Relaxed structures from a DFT study of these cases:
- an O vacancy with added S near the interface of amorphous Al2O3 on bixbyite In2O3(001)
- an O vacancy near the interface of amorphous Al2O3 on bixbyite In2O3(001)

They can include metastable forms and reference structures, such as a clean host or a free molecule. Learned potentials proposed many of the starting structures, and made any amorphous part.

A periodic cell (Al44In48O137S, charge +4), relaxed in r2SCAN:
230
Lattice="10.1571 0 0 0 10.1571 0 0 0 26.5713" pbc="T T T"
O 9.732 3.282 0.019
O 2.821 4.434 0.042
O 6.651 4.087 0.118
O 3.918 9.323 0.306
In 2.658 7.734 0.972
In 10.154 5.005 1.089
In 0.218 9.788 1.068
In 7.951 2.686 1.179
In 5.33 5.385 1.224
In 7.599 7.726 1.172
In 5.288 0.453 1.304
In 2.791 2.613 1.276
O 1.242 6.356 2.023
O 9.336 1.225 2.059
O 4.284 3.919 2.247
O 6.332 9.052 2.166
O 4.001 6.721 2.311
O 1.383 3.643 2.439
O 1.724 9.102 2.406
O 8.776 4.134 2.503
O 6.784 6.284 2.517
O 9.099 8.622 2.459
O 3.708 1.213 2.584
O 6.545 1.682 2.596
In 2.716 5.171 3.293
In 7.856 0.079 3.354
In 0.495 7.703 3.639
In 10.033 2.666 3.659
In 5.527 7.692 3.686
In 4.97 2.602 3.795
In 2.677 0.08 4.023
In 7.787 5.195 4.08
O 8.785 1.25 4.841
O 1.386 1.692 4.765
O 6.47 3.632 4.837
O 1.736 6.307 4.806
O 9.117 6.774 4.788
O 4.012 8.659 4.75
O 3.668 4.084 4.89
O 6.801 9.146 4.86
O 9.236 3.991 5.234
O 6.329 6.392 5.244
O 1.251 9.066 5.196
O 4.115 1.28 5.289
In 0.162 0.457 6.197
In 2.703 2.663 6.218
In 7.803 2.661 6.229
In 5.229 4.854 6.239
In 0.165 5.547 6.208
In 2.676 7.724 6.2
In 7.764 7.74 6.214
In 5.239 9.912 6.221
O 6.352 1.322 7.179
O 1.282 4.01 7.172
O 4.106 6.4 7.183
O 9.19 9.084 7.171
O 1.718 1.237 7.538
O 8.732 6.319 7.548
O 3.639 9.156 7.526
O 9.123 1.678 7.616
O 6.805 4.086 7.562
O 1.335 6.779 7.618
O 6.417 8.698 7.638
O 4.036 3.626 7.659
In 7.761 0.127 8.386
In 2.698 5.213 8.399
In 0.496 2.665 8.713
In 4.857 7.749 8.746
In 9.943 7.747 8.749
In 5.576 2.676 8.765
In 2.664 0.12 9.068
In 7.754 5.222 9.089
O 9.111 3.63 9.819
O 6.798 1.249 9.928
O 4.016 1.692 9.897
O 1.728 4.09 9.924
O 6.397 6.792 9.889
O 1.313 8.72 9.877
O 8.707 9.188 9.936
O 3.625 6.343 9.963
O 1.235 1.33 10.314
O 6.366 4.044 10.333
O 9.157 6.419 10.337
O 4.07 9.111 10.291
In 7.79 2.679 11.247
In 0.186 4.867 11.186
In 5.184 0.471 11.274
In 2.673 2.652 11.27
In 5.236 5.595 11.305
In 2.671 7.795 11.275
In 7.686 7.795 11.279
In 0.108 9.972 11.273
O 4.104 4.032 12.159
O 6.237 9.091 12.242
O 1.187 6.42 12.334
O 9.16 1.344 12.381
O 8.859 4.105 12.541
O 6.394 1.75 12.584
O 9.089 8.73 12.642
O 1.689 9.204 12.647
O 1.367 3.614 12.675
O 3.986 6.846 12.695
O 3.589 1.272 12.79
O 6.746 6.411 12.77
In 7.649 0.078 13.391
In 2.66 5.246 13.354
In 4.824 2.694 13.75
In 0.479 7.803 13.796
In 10.026 2.703 13.852
In 8.241 5.498 13.913
In 5.359 7.729 14.045
In 2.525 0.127 14.266
O 3.52 4.019 14.798
S 6.835 3.737 14.859
O 8.971 7.09 14.946
O 6.926 8.922 14.887
O 4.094 9.138 15.043
O 1.094 1.515 15.115
O 8.722 1.001 15.209
O 5.802 1.262 15.209
O 2.119 6.398 15.214
O 9.56 4.272 15.291
O 1.095 8.989 15.448
O 4.99 6.169 15.642
Al 7.314 1.757 15.903
Al 8.041 8.203 15.988
Al 0.023 0.223 16.142
Al 4.718 0.221 16.136
Al 3.323 5.208 16.199
O 3.345 1.268 16.377
O 1.726 4.054 16.526
Al 5.961 5 16.503
Al 1.705 7.426 16.66
Al 1.918 2.21 16.752
Al 0.138 4.898 16.791
O 9.132 9.144 17.002
O 4.629 4.095 17.158
O 0.159 6.62 17.256
O 7.031 7.574 17.273
O 7.516 4.962 17.409
O 5.649 9.971 17.548
O 0.608 1.2 17.551
O 7.375 2.074 17.613
O 2.928 6.288 17.632
O 1.468 8.662 17.976
Al 8.027 3.533 18.44
O 9.79 4.053 18.365
Al 7.604 6.394 18.432
Al 9.9 8.217 18.406
O 2.369 2.901 18.527
Al 5.875 8.38 18.51
Al 4.117 3.255 18.59
Al 6.509 0.864 18.767
O 4.172 8.182 18.974
Al 0.729 0.81 19.293
Al 3.584 6.425 19.349
O 6.107 6.592 19.294
Al 2.591 8.844 19.302
O 4.978 1.861 19.374
Al 1.056 3.67 19.5
O 8.867 7.04 19.485
O 6.872 9.415 19.558
O 6.913 3.968 19.714
O 4.193 4.644 19.675
O 9.767 9.601 19.658
O 2.433 0.373 19.758
O 7.667 1.479 20.089
O 2.088 7.357 20.124
O 0.228 2.264 20.224
O 1.81 4.826 20.617
Al 5.891 5.356 20.59
Al 8.237 9.91 20.674
Al 3.903 1.072 20.768
Al 6.474 2.626 20.933
O 4.314 6.389 21.172
Al 8.466 6.863 21.28
O 3.045 2.496 21.501
Al 3.607 4.283 21.463
Al 1.469 6.393 21.458
O 5.505 1.266 21.728
Al 9.258 2.343 21.666
O 3.684 9.524 21.745
O 5.404 3.991 21.768
O 7.19 5.79 21.762
O 7.879 8.464 21.813
O 9.944 6.188 22.008
O 9.14 0.606 22.067
O 7.736 3.054 22.124
Al 3.954 7.775 22.184
O 0.188 3.432 22.611
O 2.312 7.335 22.747
Al 1.876 2.828 22.917
O 1.472 0.975 23
Al 6.796 4.29 23.113
O 2.823 4.493 23.051
Al 2.912 0 23.194
Al 6.959 8.392 23.344
Al 10.131 0.095 23.424
Al 9.857 4.988 23.409
Al 5.69 1.218 23.462
O 5.215 7.883 23.473
O 0.065 8.576 23.953
O 6.894 10.092 23.998
O 4.09 0.897 24.134
O 6.089 2.77 24.159
O 8.31 4.732 24.16
O 5.913 5.39 24.276
O 0.854 5.808 24.535
O 7.865 7.392 24.46
Al 1.709 7.646 24.486
O 2.534 9.251 24.61
O 1.71 3.089 24.703
O 9.493 1.077 24.829
Al 2.449 4.856 24.796
Al 4.925 6.714 24.862
O 3.178 6.659 25.201
Al 7.396 5.77 25.323
Al 7.905 0.423 25.389
Al 9.384 7.812 25.396
Al 0.521 2.201 25.614
Al 3.259 0.355 25.74
Al 5.539 2.95 25.808
O 4.127 4.399 25.827
O 6.013 6.82 26.332
O 0.883 8.017 26.28
O 8.568 9.202 26.33
O 6.867 1.387 26.408
O 1.635 1.08 26.548
O 4.282 1.818 26.502
O 8.771 6.354 26.535

A periodic cell (Al44In48O137S, charge +2), relaxed in r2SCAN:
230
Lattice="10.1571 0 0 0 10.1571 0 0 0 26.5713" pbc="T T T"
O 6.509 4.08 0.092
O 1.995 4.531 0.302
O 3.899 9.506 0.352
In 2.701 7.807 0.95
In 7.896 2.737 1.1
In 0.104 4.994 1.087
In 7.613 7.788 1.138
In 0.227 9.864 1.052
In 5.314 0.61 1.236
In 2.72 2.797 1.25
In 5.37 5.464 1.269
O 9.333 1.278 2.077
O 1.22 6.469 2.136
O 6.324 9.133 2.126
O 4.221 4.062 2.224
O 4.023 6.825 2.34
O 1.734 9.205 2.402
O 3.688 1.364 2.543
O 8.751 4.167 2.474
O 6.809 6.377 2.526
O 9.087 8.695 2.461
O 6.525 1.784 2.615
O 1.388 3.664 2.691
In 7.842 0.159 3.297
In 2.671 5.281 3.299
In 0.493 7.799 3.627
In 4.938 2.71 3.748
In 9.983 2.707 3.663
In 5.529 7.8 3.653
In 2.674 0.189 3.971
In 7.806 5.262 4.045
O 4.018 8.767 4.75
O 1.358 1.736 4.816
O 6.452 3.724 4.819
O 9.12 6.848 4.787
O 6.806 9.235 4.84
O 8.748 1.305 4.853
O 3.671 4.182 4.896
O 1.744 6.391 4.873
O 6.329 6.481 5.231
O 1.26 9.144 5.196
O 4.106 1.38 5.268
O 9.215 4.067 5.254
In 0.162 0.531 6.182
In 2.693 2.75 6.186
In 7.78 2.734 6.196
In 5.227 4.941 6.21
In 0.168 5.63 6.189
In 2.679 7.819 6.183
In 7.769 7.819 6.174
In 5.243 10.011 6.168
O 6.337 1.408 7.163
O 1.279 4.098 7.179
O 4.106 6.479 7.18
O 9.201 9.157 7.158
O 8.744 6.406 7.536
O 3.653 9.249 7.528
O 1.723 1.331 7.559
O 9.116 1.764 7.609
O 6.794 4.162 7.554
O 1.354 6.865 7.642
O 6.427 8.796 7.599
O 4.019 3.707 7.668
In 7.768 0.206 8.341
In 2.69 5.292 8.393
In 0.489 2.755 8.686
In 5.57 2.75 8.738
In 4.877 7.837 8.684
In 9.964 7.832 8.72
In 2.691 0.217 9.055
In 7.769 5.292 9.051
O 9.114 3.708 9.813
O 6.428 6.893 9.807
O 6.811 1.313 9.9
O 4.022 1.777 9.934
O 3.642 6.438 9.948
O 1.344 8.822 9.876
O 8.731 9.279 9.915
O 1.699 4.188 9.952
O 1.23 1.417 10.312
O 6.353 4.109 10.325
O 9.189 6.489 10.305
O 4.121 9.184 10.294
In 5.253 0.52 11.232
In 7.811 2.732 11.21
In 0.13 4.926 11.24
In 5.255 5.716 11.213
In 7.757 7.855 11.222
In 2.611 2.738 11.258
In 2.698 7.88 11.252
In 0.137 10.05 11.257
O 4.043 4.187 12.094
O 1.233 6.502 12.245
O 6.327 9.172 12.315
O 9.221 1.438 12.387
O 8.745 4.151 12.547
O 6.425 1.764 12.553
O 6.787 6.469 12.573
O 9.133 8.819 12.598
O 4.027 6.97 12.719
O 1.716 9.243 12.677
O 3.598 1.396 12.795
O 1.37 3.709 12.768
In 2.676 5.391 13.341
In 7.785 0.17 13.406
In 4.879 2.887 13.464
In 0.45 7.788 13.741
In 10.011 2.76 13.941
In 5.568 7.833 13.909
In 7.91 5.378 14.009
In 2.61 0.148 14.232
O 8.917 7.043 14.709
O 3.822 4.473 14.879
O 4.278 9.25 14.956
O 1.134 1.406 15.091
O 6.152 5.968 15.139
O 7.088 9.053 15.081
O 8.804 0.869 15.224
S 6.611 2.913 15.22
O 9.227 4.219 15.197
O 1.908 6.312 15.18
O 6.103 1.323 15.397
O 1.083 8.858 15.512
Al 5.324 4.654 15.908
Al 8.107 7.894 15.99
Al 0.089 0.136 16.09
Al 4.735 0.242 16.209
O 3.414 1.332 16.343
Al 2.693 4.943 16.252
Al 7.493 0.373 16.376
O 1.351 3.834 16.375
Al 1.43 7.329 16.649
Al 1.862 2.122 16.792
Al 9.741 4.756 16.8
O 8.962 9.188 16.975
O 9.967 6.58 17.123
O 4.341 4.163 17.235
O 7.083 7.476 17.341
O 7.804 4.819 17.359
O 5.989 9.952 17.361
O 0.686 0.97 17.56
O 2.576 6.139 17.566
O 7.519 1.723 17.652
O 1.297 8.402 18.134
Al 7.94 3.313 18.343
O 9.706 3.704 18.305
Al 7.55 6.174 18.429
O 2.341 2.777 18.496
Al 9.698 8.142 18.47
Al 5.882 8.204 18.546
O 4.178 8.447 18.482
Al 4.066 3.156 18.654
Al 6.497 0.783 18.873
Al 0.731 0.602 19.329
O 4.905 1.688 19.314
Al 2.807 5.803 19.271
O 6.088 6.516 19.335
Al 2.677 8.665 19.253
Al 0.933 3.473 19.374
O 8.809 6.923 19.505
O 6.786 3.795 19.599
O 6.758 9.327 19.622
O 9.635 9.508 19.673
O 2.41 0.177 19.818
O 4.01 4.535 19.781
O 1.437 4.987 20.06
O 7.655 1.362 20.177
O 0.272 2.075 20.235
O 2.45 7.228 20.295
Al 5.926 5.366 20.676
Al 3.918 0.958 20.811
Al 8.166 9.799 20.766
Al 6.53 2.564 20.98
Al 8.569 6.781 21.318
Al 9.284 2.207 21.646
O 3.146 2.478 21.558
Al 3.832 4.253 21.61
O 4.512 6.14 21.555
O 5.533 1.222 21.741
O 7.372 5.602 21.692
Al 1.65 6.19 21.674
O 5.537 3.89 21.795
O 3.783 9.469 21.799
O 7.834 8.34 21.853
O 9.16 0.484 22.094
O 7.806 2.954 22.127
O 10.063 6.169 22.06
Al 4.031 7.679 22.245
O 0.155 3.377 22.518
O 2.404 4.699 22.526
Al 1.828 2.837 22.803
O 1.512 0.96 22.943
O 2.396 7.379 22.86
Al 6.996 4.233 23.122
Al 2.957 10.13 23.22
Al 0.042 0.062 23.45
Al 9.994 4.949 23.432
Al 6.929 8.314 23.43
Al 5.736 1.191 23.494
O 5.207 7.805 23.601
O 0.124 8.555 23.974
O 6.92 10.051 24.006
O 4.117 0.927 24.133
O 6.186 2.742 24.162
O 8.467 4.677 24.196
O 6.162 5.42 24.157
O 7.962 7.379 24.474
O 1.694 3.196 24.579
O 0.899 5.874 24.575
Al 1.766 7.712 24.564
O 2.494 9.364 24.683
O 9.534 1.078 24.804
Al 4.859 6.387 24.889
O 4.12 4.598 25.215
Al 2.351 4.908 25.212
Al 7.503 5.788 25.3
Al 7.956 0.392 25.387
Al 9.459 7.785 25.421
O 3.15 6.817 25.472
Al 0.508 2.293 25.575
Al 5.285 3.301 25.565
Al 3.248 0.5 25.757
O 6.034 6.75 26.3
O 0.891 8.086 26.342
O 8.628 9.178 26.313
O 4.247 2.047 26.432
O 1.625 1.21 26.529
O 6.97 1.219 26.519
O 9.626 3.269 26.553
O 8.812 6.355 26.567

A periodic cell (Al44In48O137S, charge +2), relaxed in r2SCAN:
230
Lattice="10.1571 0 0 0 10.1571 0 0 0 26.5713" pbc="T T T"
O 6.487 4.063 0.118
O 1.986 4.526 0.293
O 3.889 9.497 0.346
In 2.688 7.805 0.963
In 7.883 2.727 1.114
In 0.097 4.978 1.109
In 7.616 7.784 1.149
In 0.222 9.87 1.071
In 5.303 0.599 1.243
In 2.711 2.793 1.262
In 5.37 5.46 1.282
O 9.318 1.275 2.083
O 1.211 6.465 2.136
O 6.314 9.122 2.126
O 4.207 4.057 2.23
O 4.014 6.817 2.334
O 1.722 9.197 2.406
O 3.669 1.35 2.545
O 8.734 4.162 2.481
O 6.806 6.374 2.531
O 9.08 8.693 2.466
O 6.507 1.77 2.617
O 1.364 3.661 2.684
In 7.822 0.147 3.313
In 2.66 5.27 3.313
In 0.473 7.781 3.642
In 9.965 2.699 3.681
In 5.515 7.79 3.666
In 4.915 2.692 3.76
In 2.656 0.174 3.987
In 7.782 5.246 4.062
O 1.334 1.716 4.817
O 6.428 3.702 4.823
O 9.095 6.833 4.793
O 3.991 8.743 4.755
O 6.781 9.217 4.849
O 8.725 1.291 4.856
O 3.645 4.156 4.902
O 1.717 6.371 4.876
O 6.299 6.458 5.235
O 1.235 9.125 5.2
O 4.083 1.355 5.274
O 9.185 4.047 5.261
In 0.129 0.504 6.194
In 2.665 2.722 6.205
In 7.746 2.71 6.213
In 5.199 4.915 6.227
In 0.136 5.609 6.204
In 2.65 7.793 6.198
In 7.736 7.797 6.194
In 5.212 9.983 6.192
O 6.305 1.379 7.179
O 1.244 4.068 7.18
O 4.074 6.45 7.188
O 9.165 9.134 7.175
O 8.703 6.374 7.539
O 3.618 9.216 7.536
O 1.684 1.299 7.561
O 9.078 1.729 7.608
O 6.756 4.132 7.561
O 1.317 6.84 7.647
O 6.39 8.764 7.618
O 3.99 3.676 7.674
In 7.728 0.185 8.378
In 2.655 5.258 8.402
In 0.438 2.724 8.697
In 4.839 7.797 8.711
In 9.917 7.803 8.735
In 5.532 2.712 8.763
In 2.64 0.172 9.062
In 7.733 5.257 9.064
O 9.055 3.668 9.812
O 6.38 6.845 9.836
O 6.768 1.292 9.935
O 3.966 1.722 9.923
O 1.663 4.14 9.943
O 1.296 8.779 9.895
O 8.676 9.24 9.942
O 3.595 6.393 9.96
O 1.174 1.368 10.304
O 6.312 4.083 10.325
O 9.152 6.469 10.302
O 4.066 9.133 10.304
In 5.183 0.474 11.247
In 0.113 4.899 11.216
In 5.201 5.649 11.248
In 2.56 2.673 11.261
In 7.727 2.758 11.29
In 2.644 7.829 11.275
In 7.701 7.798 11.253
In 0.093 10.016 11.274
O 4.011 4.077 12.075
O 1.182 6.454 12.287
O 9.154 1.426 12.377
O 6.245 9.098 12.357
O 8.785 4.216 12.514
O 6.288 1.709 12.571
O 6.739 6.417 12.62
O 9.078 8.796 12.616
O 3.966 6.896 12.715
O 1.665 9.185 12.712
O 3.51 1.254 12.794
O 1.327 3.619 12.763
In 7.72 0.172 13.342
In 2.623 5.287 13.339
In 4.68 2.784 13.589
In 0.386 7.754 13.765
In 5.475 7.735 13.935
In 9.9 2.76 13.956
In 7.9 5.349 14.065
In 2.613 0.049 14.293
O 7.361 3.24 14.266
O 3.808 4.356 14.786
O 8.816 7.116 14.784
O 1.177 1.427 15.136
O 7.026 9.309 15.109
O 8.836 0.95 15.233
O 9.45 4.374 15.227
O 6.104 6.015 15.221
O 1.955 6.278 15.21
O 4.173 9.013 15.168
S 6.335 2.638 15.354
O 1.114 8.87 15.511
Al 8.002 8.093 15.959
Al 0.088 0.157 16.105
Al 2.963 4.952 16.219
Al 7.405 0.672 16.28
Al 5.858 4.697 16.329
O 3.393 1.112 16.52
O 1.583 3.864 16.473
Al 1.55 7.349 16.618
Al 0.047 4.817 16.7
Al 4.376 9.852 16.723
Al 1.917 2.078 16.803
O 9.051 9.141 16.977
O 4.449 4.147 17.229
O 10.151 6.558 17.183
O 6.004 0.093 17.267
O 7.029 7.56 17.334
O 7.351 4.808 17.354
O 2.808 6.214 17.53
O 0.67 1.01 17.583
O 7.668 1.794 17.723
O 1.388 8.43 18.112
O 9.688 3.937 18.232
O 4.212 8.742 18.217
Al 7.978 3.408 18.332
Al 7.51 6.23 18.401
Al 9.772 8.133 18.406
O 2.357 2.779 18.55
Al 5.906 8.223 18.589
Al 4.078 3.156 18.655
Al 6.559 0.863 18.854
Al 2.904 5.816 19.23
Al 2.717 8.734 19.222
Al 0.734 0.646 19.333
Al 0.923 3.556 19.324
O 6.034 6.571 19.34
O 4.961 1.741 19.354
O 8.786 6.939 19.447
O 6.732 9.384 19.591
O 6.894 3.84 19.668
O 9.677 9.494 19.66
O 2.436 0.218 19.815
O 4.065 4.539 19.784
O 1.477 5.083 19.991
O 7.679 1.359 20.221
O 0.226 2.157 20.163
O 2.673 7.28 20.229
Al 5.963 5.366 20.698
Al 3.964 1.003 20.839
Al 8.208 9.815 20.755
Al 6.561 2.571 21.01
Al 8.595 6.804 21.287
Al 9.291 2.225 21.627
O 3.178 2.501 21.575
Al 3.869 4.268 21.625
O 4.552 6.127 21.591
Al 1.69 6.201 21.637
O 7.404 5.636 21.689
O 5.558 1.239 21.769
O 5.571 3.895 21.811
O 7.843 8.36 21.817
O 3.817 9.488 21.779
O 10.097 6.192 22.006
O 9.223 0.495 22.065
O 7.826 2.948 22.171
Al 4.054 7.687 22.234
O 0.176 3.403 22.474
O 2.41 4.718 22.482
Al 1.84 2.854 22.796
O 2.4 7.408 22.807
O 1.542 0.977 22.929
Al 7.014 4.224 23.157
Al 2.984 10.14 23.209
Al 0.071 0.078 23.448
Al 10.016 4.971 23.402
Al 6.947 8.331 23.416
Al 5.759 1.2 23.52
O 5.225 7.822 23.589
O 0.134 8.567 23.962
O 6.951 10.061 23.997
O 4.137 0.926 24.139
O 6.196 2.755 24.184
O 8.496 4.702 24.186
O 6.185 5.434 24.155
O 0.922 5.894 24.537
O 7.981 7.401 24.459
Al 1.773 7.716 24.543
O 1.683 3.22 24.562
O 2.503 9.366 24.66
O 9.545 1.093 24.788
Al 4.873 6.387 24.888
O 4.126 4.595 25.195
Al 2.359 4.927 25.216
Al 7.525 5.821 25.29
Al 7.973 0.401 25.392
O 3.159 6.814 25.439
Al 9.474 7.804 25.423
Al 0.509 2.312 25.575
Al 5.276 3.293 25.587
Al 3.243 0.498 25.758
O 6.045 6.746 26.298
O 0.908 8.09 26.326
O 8.644 9.188 26.316
O 4.234 2.041 26.436
O 1.621 1.214 26.517
O 6.963 1.212 26.512
O 9.611 3.269 26.554
O 8.822 6.369 26.559

A periodic cell (Al44In48O137S, charge +1, net moment 1 μB), relaxed in r2SCAN:
230
Lattice="10.1571 0 0 0 10.1571 0 0 0 26.5713" pbc="T T T"
O 6.498 4.056 0.12
O 2 4.531 0.294
O 3.901 9.502 0.347
In 2.703 7.803 0.947
In 7.898 2.725 1.108
In 0.108 4.983 1.09
In 7.619 7.784 1.136
In 0.233 9.864 1.056
In 5.315 0.604 1.239
In 2.724 2.794 1.246
In 5.374 5.457 1.27
O 9.334 1.271 2.082
O 1.22 6.463 2.134
O 6.324 9.123 2.124
O 4.218 4.057 2.228
O 4.024 6.817 2.332
O 1.735 9.196 2.402
O 3.682 1.355 2.542
O 8.752 4.161 2.474
O 6.814 6.371 2.523
O 9.089 8.689 2.46
O 6.522 1.77 2.621
O 1.383 3.656 2.682
In 7.839 0.146 3.306
In 2.67 5.27 3.304
In 0.488 7.785 3.634
In 9.983 2.697 3.67
In 5.528 7.79 3.656
In 4.93 2.697 3.756
In 2.671 0.176 3.979
In 7.8 5.25 4.05
O 4.008 8.746 4.746
O 1.353 1.722 4.819
O 6.447 3.709 4.815
O 9.112 6.834 4.787
O 6.798 9.217 4.841
O 8.747 1.292 4.852
O 3.66 4.161 4.898
O 1.734 6.374 4.871
O 6.317 6.463 5.228
O 1.252 9.13 5.195
O 4.097 1.359 5.269
O 9.211 4.052 5.251
In 0.153 0.514 6.194
In 2.683 2.728 6.204
In 7.776 2.717 6.204
In 5.219 4.923 6.22
In 0.158 5.61 6.202
In 2.668 7.797 6.194
In 7.754 7.8 6.186
In 5.228 9.986 6.183
O 6.332 1.386 7.15
O 1.263 4.07 7.193
O 4.089 6.455 7.181
O 9.186 9.138 7.156
O 6.788 4.141 7.545
O 8.727 6.38 7.53
O 3.634 9.226 7.525
O 1.71 1.305 7.566
O 9.111 1.746 7.611
O 1.338 6.84 7.641
O 6.407 8.772 7.607
O 4.014 3.683 7.663
In 7.755 0.189 8.355
In 2.674 5.258 8.409
In 0.483 2.721 8.726
In 5.563 2.721 8.742
In 4.852 7.804 8.708
In 9.942 7.807 8.731
In 2.659 0.181 9.073
In 7.755 5.266 9.06
O 9.099 3.68 9.83
O 6.395 6.837 9.796
O 6.798 1.304 9.891
O 3.998 1.747 9.913
O 1.312 8.786 9.879
O 8.713 9.252 9.914
O 1.705 4.14 9.975
O 3.618 6.387 9.955
O 1.216 1.381 10.339
O 6.343 4.078 10.302
O 9.175 6.463 10.296
O 4.069 9.149 10.282
In 5.21 0.505 11.22
In 0.131 4.908 11.249
In 5.224 5.626 11.244
In 7.707 7.827 11.211
In 2.636 2.688 11.313
In 7.78 2.737 11.252
In 2.656 7.839 11.268
In 0.105 10.014 11.29
O 4.107 4.048 12.203
O 6.26 9.134 12.219
O 1.212 6.455 12.288
O 9.172 1.403 12.41
O 6.397 1.744 12.527
O 6.759 6.434 12.54
O 8.772 4.176 12.573
O 9.078 8.769 12.608
O 3.996 6.898 12.669
O 1.654 9.195 12.677
O 3.526 1.287 12.805
O 1.375 3.672 12.782
In 2.702 5.317 13.348
In 7.686 0.125 13.396
In 4.866 2.641 13.69
In 0.394 7.749 13.776
In 9.98 2.757 13.909
In 5.457 7.832 13.898
In 7.869 5.471 14.023
In 2.499 0.086 14.299
O 3.875 4.408 14.897
O 8.905 7.044 14.865
O 6.946 8.984 14.899
S 6.935 3.355 15.037
O 4.066 9.029 15.042
O 5.619 1.187 15.114
O 0.98 1.397 15.108
O 9.291 4.234 15.242
O 6.051 6.206 15.186
O 1.97 6.284 15.18
O 8.621 0.839 15.303
O 1.069 8.871 15.494
Al 5.406 4.759 15.862
Al 7.963 8.068 15.976
Al 4.62 0.095 16.192
Al 10.1 0.106 16.152
Al 7.085 1.113 16.155
Al 2.755 4.931 16.249
O 3.239 1.149 16.356
O 1.389 3.842 16.399
Al 1.538 7.348 16.63
Al 1.797 2.087 16.787
Al 9.817 4.799 16.858
O 9.092 9.01 17.003
O 4.498 4.128 17.214
O 0.039 6.51 17.239
O 6.038 0.015 17.263
O 7.883 4.945 17.397
O 7.019 7.563 17.361
O 2.755 6.161 17.543
O 0.602 0.992 17.592
O 7.382 2.01 17.657
O 1.406 8.43 18.121
O 9.737 3.73 18.35
Al 7.96 3.477 18.406
Al 7.544 6.285 18.433
Al 9.804 8.098 18.429
O 4.238 8.629 18.41
O 2.381 2.788 18.479
Al 4.113 3.173 18.624
Al 5.901 8.257 18.581
Al 6.541 0.856 18.811
Al 2.879 5.818 19.249
Al 2.747 8.717 19.233
Al 0.753 0.602 19.338
O 4.962 1.75 19.355
Al 0.988 3.486 19.378
O 6.098 6.593 19.394
O 8.829 6.954 19.502
O 6.771 9.412 19.6
O 6.829 3.915 19.676
O 9.694 9.481 19.684
O 2.447 0.212 19.829
O 4.051 4.537 19.777
O 1.492 5.026 20.043
O 7.721 1.423 20.132
O 0.337 2.088 20.253
O 2.572 7.256 20.275
Al 5.974 5.377 20.696
Al 8.204 9.82 20.723
Al 3.96 0.982 20.804
Al 6.548 2.58 20.972
Al 8.595 6.808 21.306
Al 9.297 2.222 21.615
O 3.18 2.486 21.576
Al 3.864 4.265 21.611
O 4.54 6.124 21.584
Al 1.686 6.195 21.638
O 5.58 1.224 21.743
O 7.4 5.642 21.738
O 5.563 3.893 21.824
O 7.847 8.368 21.829
O 3.819 9.48 21.796
O 10.096 6.189 22.036
O 9.173 0.502 22.077
O 7.825 2.959 22.132
Al 4.047 7.682 22.226
O 0.168 3.394 22.503
O 2.42 4.706 22.515
Al 1.841 2.848 22.79
O 2.409 7.388 22.837
O 1.527 0.97 22.945
Al 7.019 4.235 23.128
Al 2.979 10.144 23.205
Al 0.05 0.075 23.433
Al 10.015 4.967 23.408
Al 6.946 8.324 23.406
Al 5.761 1.198 23.494
O 5.227 7.803 23.589
O 0.14 8.57 23.966
O 6.936 10.051 24.007
O 4.138 0.935 24.13
O 6.215 2.739 24.18
O 8.497 4.691 24.194
O 6.183 5.411 24.174
O 7.98 7.395 24.461
Al 1.784 7.717 24.543
O 1.698 3.205 24.571
O 0.915 5.888 24.563
O 2.52 9.364 24.665
O 9.541 1.082 24.795
Al 4.877 6.389 24.881
O 4.129 4.596 25.212
Al 2.36 4.913 25.204
Al 7.531 5.811 25.284
Al 7.968 0.392 25.386
Al 9.479 7.797 25.413
O 3.165 6.818 25.458
Al 0.515 2.297 25.564
Al 5.293 3.298 25.568
Al 3.259 0.498 25.747
O 6.051 6.749 26.299
O 0.908 8.094 26.333
O 8.644 9.179 26.312
O 4.251 2.042 26.432
O 1.632 1.209 26.517
O 6.98 1.203 26.527
O 9.63 3.26 26.555
O 8.828 6.363 26.559
